Relaxed structures from a DFT study of MoF6 adsorbed on TiN(111), with a full layer of O in the places of the next N, and H on one O in three

They can include metastable forms and reference structures, such as a clean host or a free molecule. Learned potentials proposed many of the starting structures, and made any amorphous part.

A slab (F6H4MoN36O24Ti48), relaxed in r2SCAN+rVV10 with the first 48 atoms held:
119
Lattice="10.3475 0 0 -5.1737 8.9612 0 0 0 31" pbc="T T F"
O 1.725 0 5
O 6.898 0 5
O -0.862 1.494 5
O 4.311 1.494 5
O 1.725 2.987 5
O 6.898 2.987 5
O -0.862 4.481 5
O 4.311 4.481 5
O -3.449 5.974 5
O 1.725 5.974 5
O -0.862 7.468 5
O 4.311 7.468 5
Ti 3.449 0 5.95
Ti 8.623 0 5.95
Ti 0.862 1.494 5.95
Ti 6.036 1.494 5.95
Ti -1.725 2.987 5.95
Ti 3.449 2.987 5.95
Ti 0.862 4.481 5.95
Ti 6.036 4.481 5.95
Ti -1.725 5.974 5.95
Ti 3.449 5.974 5.95
Ti -4.311 7.468 5.95
Ti 0.862 7.468 5.95
N 0 0 7.17
N 5.174 0 7.17
N 2.587 1.494 7.17
N 7.761 1.494 7.17
N 0 2.987 7.17
N 5.174 2.987 7.17
N -2.587 4.481 7.17
N 2.587 4.481 7.17
N 0 5.974 7.17
N 5.174 5.974 7.17
N -2.587 7.468 7.17
N 2.587 7.468 7.17
Ti 1.725 0 8.389
Ti 6.898 0 8.389
Ti -0.862 1.494 8.389
Ti 4.311 1.494 8.389
Ti 1.725 2.987 8.389
Ti 6.898 2.987 8.389
Ti -0.862 4.481 8.389
Ti 4.311 4.481 8.389
Ti -3.449 5.974 8.389
Ti 1.725 5.974 8.389
Ti -0.862 7.468 8.389
Ti 4.311 7.468 8.389
N 0.867 1.493 9.618
N 6.026 1.496 9.617
N -1.718 2.985 9.619
N 3.455 2.981 9.618
N 0.87 4.458 9.603
N 6.044 4.494 9.594
N -1.722 5.983 9.613
N 3.444 5.979 9.618
N -4.304 7.475 9.613
N 0.859 7.472 9.618
N -1.726 8.957 9.609
N 3.426 8.957 9.602
Ti 7.737 1.485 10.833
Ti 5.205 3.039 10.816
Ti -2.582 4.493 10.823
Ti 2.591 4.458 10.839
Ti 0.024 5.93 10.794
Ti 5.183 5.987 10.819
Ti 5.122 8.958 10.792
Ti 5.126 0.009 10.88
Ti 2.62 1.456 10.876
Ti 0.021 2.972 10.865
Ti -2.562 7.507 10.898
Ti 2.564 7.479 10.866
N 4.345 1.547 12.017
N -3.444 5.985 12.049
N -0.85 7.432 12.031
N -3.494 8.949 12.022
N -0.855 1.5 12.073
N 1.717 2.976 12.078
N 6.886 2.994 12.064
N -0.85 4.476 12.066
N 4.324 4.469 12.066
N 1.726 5.984 12.073
N 4.298 7.474 12.064
N 1.726 8.952 12.072
Ti 0.972 1.395 13.237
Ti 6.016 1.429 13.209
Ti 3.397 2.908 13.226
Ti -1.673 5.964 13.204
Ti 0.745 7.492 13.218
Ti 5.998 7.505 13.205
Ti 8.674 0.096 13.284
Ti 8.537 3.003 13.254
Ti 0.918 4.57 13.288
Ti 6.08 4.562 13.27
Ti 3.504 5.903 13.256
O 7.754 1.5 14.237
O -2.584 4.501 14.246
O 2.6 4.471 14.235
O -0.008 5.97 14.246
O 5.185 5.985 14.247
O 5.175 8.953 14.249
O 2.588 1.465 14.329
O 5.2 0.006 14.379
O 0.003 2.98 14.362
O 5.184 3.003 14.35
O 2.584 7.468 14.363
O -2.64 7.441 14.489
Ti 3.596 0.122 15.307
H 5.102 2.888 15.312
H -0.002 2.951 15.326
H -2.861 6.93 15.286
H 2.555 7.458 15.327
F 4.3 1.696 16.406
F -1.075 7.537 16.531
F 2.215 0.191 16.843
Mo 3.984 0.181 17.799
F 5.8 0.087 17.959
F 3.406 1.564 18.878
F -1.825 7.882 18.998

A slab (F6H4MoN36O24Ti48, net moment 0.6 μB), relaxed in r2SCAN+rVV10 with the first 48 atoms held:
119
Lattice="10.3475 0 0 -5.1737 8.9612 0 0 0 31" pbc="T T F"
O 1.725 0 5
O 6.898 0 5
O -0.862 1.494 5
O 4.311 1.494 5
O 1.725 2.987 5
O 6.898 2.987 5
O -0.862 4.481 5
O 4.311 4.481 5
O -3.449 5.974 5
O 1.725 5.974 5
O -0.862 7.468 5
O 4.311 7.468 5
Ti 3.449 0 5.95
Ti 8.623 0 5.95
Ti 0.862 1.494 5.95
Ti 6.036 1.494 5.95
Ti -1.725 2.987 5.95
Ti 3.449 2.987 5.95
Ti 0.862 4.481 5.95
Ti 6.036 4.481 5.95
Ti -1.725 5.974 5.95
Ti 3.449 5.974 5.95
Ti -4.311 7.468 5.95
Ti 0.862 7.468 5.95
N 0 0 7.17
N 5.174 0 7.17
N 2.587 1.494 7.17
N 7.761 1.494 7.17
N 0 2.987 7.17
N 5.174 2.987 7.17
N -2.587 4.481 7.17
N 2.587 4.481 7.17
N 0 5.974 7.17
N 5.174 5.974 7.17
N -2.587 7.468 7.17
N 2.587 7.468 7.17
Ti 1.725 0 8.389
Ti 6.898 0 8.389
Ti -0.862 1.494 8.389
Ti 4.311 1.494 8.389
Ti 1.725 2.987 8.389
Ti 6.898 2.987 8.389
Ti -0.862 4.481 8.389
Ti 4.311 4.481 8.389
Ti -3.449 5.974 8.389
Ti 1.725 5.974 8.389
Ti -0.862 7.468 8.389
Ti 4.311 7.468 8.389
N 0.868 1.493 9.618
N 6.025 1.496 9.616
N -1.718 2.986 9.618
N 3.455 2.981 9.617
N 0.87 4.459 9.603
N 6.044 4.495 9.594
N -1.722 5.984 9.613
N 3.444 5.98 9.618
N -4.304 7.475 9.613
N 0.859 7.472 9.618
N -1.726 8.957 9.609
N 3.426 8.957 9.602
Ti 7.737 1.486 10.83
Ti 5.205 3.04 10.814
Ti -2.582 4.494 10.822
Ti 2.592 4.459 10.835
Ti 0.023 5.929 10.793
Ti 5.183 5.988 10.819
Ti 5.122 8.959 10.791
Ti 5.126 0.009 10.879
Ti 2.619 1.456 10.875
Ti 0.019 2.972 10.862
Ti -2.562 7.508 10.898
Ti 2.564 7.478 10.863
N 4.346 1.548 12.014
N -3.444 5.984 12.05
N -0.85 7.431 12.029
N -3.494 8.949 12.023
N -0.855 1.5 12.072
N 1.716 2.976 12.077
N 6.886 2.994 12.063
N -0.851 4.476 12.065
N 4.324 4.47 12.066
N 1.727 5.984 12.072
N 4.299 7.473 12.065
N 1.725 8.952 12.071
Ti 0.978 1.395 13.246
Ti 6.012 1.425 13.213
Ti 3.396 2.903 13.23
Ti -1.675 5.97 13.209
Ti 0.741 7.499 13.225
Ti 6.003 7.506 13.21
Ti 8.673 0.095 13.28
Ti 8.537 3.003 13.255
Ti 0.917 4.57 13.284
Ti 6.078 4.558 13.272
Ti 3.504 5.903 13.258
O 7.755 1.502 14.231
O -2.583 4.499 14.243
O 2.599 4.473 14.23
O -0.007 5.971 14.242
O 5.184 5.984 14.244
O 5.176 8.955 14.245
O 2.583 1.478 14.317
O 5.212 0.004 14.364
O 0.002 2.982 14.36
O 5.182 2.997 14.351
O 2.585 7.468 14.361
O -2.643 7.431 14.486
Ti 3.602 0.123 15.339
H 5.086 2.857 15.312
H -0.001 2.955 15.325
H -2.852 6.929 15.292
H 2.548 7.466 15.326
F 4.303 1.703 16.393
F -1.087 7.542 16.525
F 2.214 0.216 16.824
Mo 3.974 0.191 17.839
F 5.81 0.08 17.88
F 3.469 1.584 18.949
F -1.839 7.903 19.052

A slab (F6H4MoN36O24Ti48, net moment 0.4 μB), relaxed in rev-vdW-DF2 with the first 48 atoms held:
119
Lattice="10.362 0 0 -5.181 8.9737 0 0 0 31.0434" pbc="T T F"
O 1.727 0 5.007
O 6.908 0 5.007
O -0.863 1.496 5.007
O 4.317 1.496 5.007
O 1.727 2.991 5.007
O 6.908 2.991 5.007
O -0.863 4.487 5.007
O 4.317 4.487 5.007
O -3.454 5.982 5.007
O 1.727 5.982 5.007
O -0.863 7.479 5.007
O 4.317 7.479 5.007
Ti 3.454 0 5.958
Ti 8.635 0 5.958
Ti 0.863 1.496 5.958
Ti 6.045 1.496 5.958
Ti -1.727 2.991 5.958
Ti 3.454 2.991 5.958
Ti 0.863 4.487 5.958
Ti 6.045 4.487 5.958
Ti -1.727 5.982 5.958
Ti 3.454 5.982 5.958
Ti -4.317 7.479 5.958
Ti 0.863 7.479 5.958
N 0 0 7.18
N 5.181 0 7.18
N 2.591 1.496 7.18
N 7.772 1.496 7.18
N 0 2.991 7.18
N 5.181 2.991 7.18
N -2.591 4.487 7.18
N 2.591 4.487 7.18
N 0 5.982 7.18
N 5.181 5.982 7.18
N -2.591 7.479 7.18
N 2.591 7.479 7.18
Ti 1.727 0 8.401
Ti 6.908 0 8.401
Ti -0.863 1.496 8.401
Ti 4.317 1.496 8.401
Ti 1.727 2.991 8.401
Ti 6.908 2.991 8.401
Ti -0.863 4.487 8.401
Ti 4.317 4.487 8.401
Ti -3.454 5.982 8.401
Ti 1.727 5.982 8.401
Ti -0.863 7.479 8.401
Ti 4.317 7.479 8.401
N 0.869 1.496 9.631
N 6.035 1.498 9.63
N -1.72 2.99 9.632
N 3.46 2.986 9.631
N 0.872 4.465 9.616
N 6.052 4.501 9.607
N -1.725 5.991 9.627
N 3.449 5.988 9.631
N -4.31 7.485 9.626
N 0.861 7.483 9.631
N -1.728 8.969 9.622
N 3.432 8.97 9.615
Ti 7.75 1.488 10.847
Ti 5.211 3.042 10.83
Ti -2.586 4.498 10.838
Ti 0.023 5.941 10.809
Ti 5.189 5.995 10.835
Ti 5.133 8.971 10.808
Ti 5.137 0.009 10.89
Ti 2.622 1.461 10.886
Ti 0.019 2.978 10.879
Ti 2.595 4.467 10.853
Ti -2.567 7.515 10.908
Ti 2.571 7.489 10.879
N 4.348 1.544 12.032
N -0.854 7.446 12.047
N -3.493 8.962 12.04
N -0.854 1.503 12.087
N 1.719 2.98 12.092
N 6.895 2.997 12.078
N -0.851 4.482 12.08
N 4.33 4.474 12.081
N -3.448 5.994 12.064
N 1.729 5.994 12.087
N 4.305 7.484 12.08
N 1.728 8.964 12.086
Ti 6.024 1.432 13.226
Ti 3.403 2.913 13.243
Ti -1.676 5.973 13.221
Ti 0.748 7.501 13.236
Ti 6.008 7.515 13.225
Ti 8.685 0.094 13.297
Ti 0.973 1.398 13.258
Ti 8.549 3.006 13.274
Ti 0.918 4.573 13.302
Ti 6.088 4.566 13.287
Ti 3.508 5.912 13.275
O 2.594 1.467 14.346
O 7.764 1.502 14.262
O -2.587 4.507 14.272
O 2.603 4.478 14.26
O -0.007 5.98 14.269
O 5.193 5.993 14.273
O -5.178 8.967 14.272
O 5.205 0.005 14.397
O 0.003 2.986 14.389
O 5.191 3.004 14.375
O 2.588 7.479 14.389
O -2.641 7.449 14.519
H 5.103 2.876 15.347
H -2.859 6.927 15.322
Ti 3.605 0.126 15.355
H -0.001 2.96 15.364
H 2.56 7.473 15.364
F 4.317 1.707 16.453
F -1.094 7.554 16.592
F 2.205 0.231 16.894
Mo 3.972 0.198 17.875
F 5.803 0.084 18.017
F 3.432 1.6 18.971
F -1.864 7.918 19.088

A slab (F6H4MoN36O24Ti48, net moment 0.6 μB), relaxed in vdW-DF2 with the first 48 atoms held:
119
Lattice="10.6041 0 0 -5.3021 9.1834 0 0 0 31.7688" pbc="T T F"
O 1.768 0 5.124
O 7.069 0 5.124
O -0.883 1.531 5.124
O 4.418 1.531 5.124
O 1.768 3.061 5.124
O 7.069 3.061 5.124
O -0.883 4.592 5.124
O 4.418 4.592 5.124
O -3.535 6.122 5.124
O 1.768 6.122 5.124
O -0.883 7.653 5.124
O 4.418 7.653 5.124
Ti 3.534 0 6.098
Ti 8.837 0 6.098
Ti 0.883 1.531 6.098
Ti 6.186 1.531 6.098
Ti -1.768 3.061 6.098
Ti 3.534 3.061 6.098
Ti 0.883 4.592 6.098
Ti 6.186 4.592 6.098
Ti -1.768 6.122 6.098
Ti 3.534 6.122 6.098
Ti -4.418 7.653 6.098
Ti 0.883 7.653 6.098
N 0 0 7.348
N 5.302 0 7.348
N 2.651 1.531 7.348
N 7.953 1.531 7.348
N 0 3.061 7.348
N 5.302 3.061 7.348
N -2.651 4.592 7.348
N 2.651 4.592 7.348
N 0 6.122 7.348
N 5.302 6.122 7.348
N -2.651 7.653 7.348
N 2.651 7.653 7.348
Ti 1.768 0 8.597
Ti 7.069 0 8.597
Ti -0.883 1.531 8.597
Ti 4.418 1.531 8.597
Ti 1.768 3.061 8.597
Ti 7.069 3.061 8.597
Ti -0.883 4.592 8.597
Ti 4.418 4.592 8.597
Ti -3.535 6.122 8.597
Ti 1.768 6.122 8.597
Ti -0.883 7.653 8.597
Ti 4.418 7.653 8.597
N 0.892 4.567 9.841
N 6.194 4.607 9.829
N -1.763 6.132 9.849
N -4.411 7.662 9.848
N -1.77 9.177 9.846
N 3.509 9.179 9.84
N 0.888 1.53 9.855
N 6.174 1.533 9.852
N -1.76 3.059 9.857
N 3.541 3.055 9.853
N 3.529 6.128 9.857
N 0.88 7.656 9.855
Ti 2.69 1.485 11.148
Ti 7.92 1.521 11.09
Ti 0.023 3.039 11.14
Ti 5.34 3.126 11.083
Ti -2.642 4.609 11.081
Ti 2.659 4.562 11.096
Ti 0.024 6.069 11.052
Ti 5.313 6.141 11.078
Ti 2.621 7.664 11.14
Ti 5.243 9.178 11.051
Ti 5.243 0.012 11.152
Ti -2.62 7.702 11.181
N 4.46 1.6 12.299
N -3.529 6.133 12.344
N -0.865 7.606 12.317
N -3.59 9.173 12.311
N -0.881 1.533 12.368
N 1.76 3.046 12.376
N 7.06 3.071 12.357
N -0.871 4.587 12.361
N 4.433 4.587 12.359
N 1.768 6.128 12.369
N 4.406 7.659 12.36
N 1.764 9.173 12.37
Ti 6.151 1.446 13.541
Ti -1.715 6.118 13.533
Ti 6.154 7.695 13.534
Ti 8.903 0.113 13.624
Ti 1.025 1.422 13.578
Ti 3.476 2.965 13.555
Ti 8.738 3.08 13.583
Ti 0.946 4.702 13.629
Ti 6.234 4.68 13.606
Ti 3.599 6.043 13.586
Ti 0.743 7.698 13.554
O 7.945 1.538 14.564
O -2.649 4.61 14.576
O 2.665 4.583 14.562
O -0.007 6.119 14.579
O 5.314 6.133 14.578
O -5.299 9.178 14.581
O 5.308 0.006 14.707
O 2.662 1.498 14.665
O 0.006 3.057 14.699
O 5.313 3.076 14.691
O 2.649 7.657 14.7
O -2.701 7.619 14.851
Ti 3.688 0.137 15.74
H -0.002 3.029 15.672
H 5.24 2.969 15.662
H -2.93 7.119 15.662
H 2.62 7.645 15.672
F 4.429 1.728 16.82
F -1.086 7.767 16.974
F 2.222 0.219 17.218
Mo 3.993 0.222 18.329
F 5.856 0.127 18.545
F 3.403 1.657 19.409
F -2.019 8.129 19.537
